Relaxed structures: ZrS2 on Mo0.25W0.75Se2

In the stack, the two sheets are strained by up to about 3% to share a cell.

The stack (Mo4S26Se32W12Zr13), relaxed in r2SCAN+rVV10:
87
Lattice="13.2434 0 0 -6.6217 11.4691 0 0 0 23.6224" pbc="T T F"
Se 0 1.913 7.003
Se 3.311 1.912 7.005
Se 6.622 1.913 7.002
Se 9.933 1.911 7.006
Se -1.655 4.778 7.001
Se 1.654 4.778 7.001
Se 4.968 4.778 7.002
Se 8.275 4.778 7.002
Se -3.312 7.648 7
Se 0 7.646 7.003
Se 3.311 7.647 7.001
Se 6.621 7.646 7.005
Se -4.965 10.513 7.002
Se -1.656 10.513 6.999
Se 1.657 10.513 7.001
Se 4.965 10.513 7.002
Mo 0 0 8.667
Mo 6.624 0 8.663
W -1.65 2.871 8.667
W 1.649 2.87 8.667
W 4.974 2.871 8.667
W 8.272 2.871 8.667
Mo -3.313 5.736 8.664
W -0.001 5.726 8.663
Mo 3.31 5.733 8.665
W 6.621 5.728 8.667
W -4.961 8.607 8.665
W -1.662 8.606 8.66
W 1.662 8.603 8.662
W 4.96 8.605 8.667
W -3.31 11.464 8.664
W 3.312 11.462 8.667
Se -0.001 1.913 10.334
Se 3.314 1.912 10.329
Se 6.625 1.91 10.331
Se 9.932 1.911 10.33
Se -1.66 4.781 10.328
Se 1.652 4.778 10.33
Se 4.966 4.778 10.334
Se 8.276 4.782 10.332
Se -0.003 7.644 10.316
Se 3.309 7.642 10.329
Se 6.622 7.648 10.329
Se -3.311 7.651 10.323
Se -4.963 10.516 10.33
Se -1.651 10.514 10.321
Se 1.657 10.508 10.325
Se 4.967 10.511 10.333
S 11.516 0.759 13.732
S 1.835 1.639 13.734
S 5.4 2.524 13.735
S 8.969 3.402 13.733
S -0.703 4.286 13.737
S 2.86 5.172 13.736
S 6.424 6.051 13.733
S -3.255 6.93 13.742
S 0.313 7.818 13.747
S 3.877 8.704 13.736
S 7.438 9.578 13.736
S -2.242 10.461 13.743
S 1.327 11.35 13.741
Zr 0.309 0.17 15.179
Zr 3.876 1.052 15.182
Zr 7.443 1.935 15.181
Zr 11.007 2.817 15.18
Zr 1.329 3.698 15.181
Zr 4.895 4.581 15.179
Zr 8.459 5.464 15.18
Zr -1.218 6.345 15.182
Zr 2.348 7.227 15.182
Zr 5.912 8.11 15.181
Zr -3.766 8.994 15.183
Zr -0.199 9.875 15.183
Zr 3.367 10.757 15.182
S 5.911 0.464 16.624
S 9.48 1.349 16.626
S -0.2 2.227 16.625
S 3.367 3.111 16.625
S 6.932 3.993 16.624
S -2.745 4.873 16.624
S 0.82 5.757 16.625
S 4.385 6.64 16.625
S 7.95 7.52 16.625
S -1.727 8.404 16.623
S 1.839 9.287 16.625
S 5.404 10.169 16.626
S -4.276 11.051 16.625
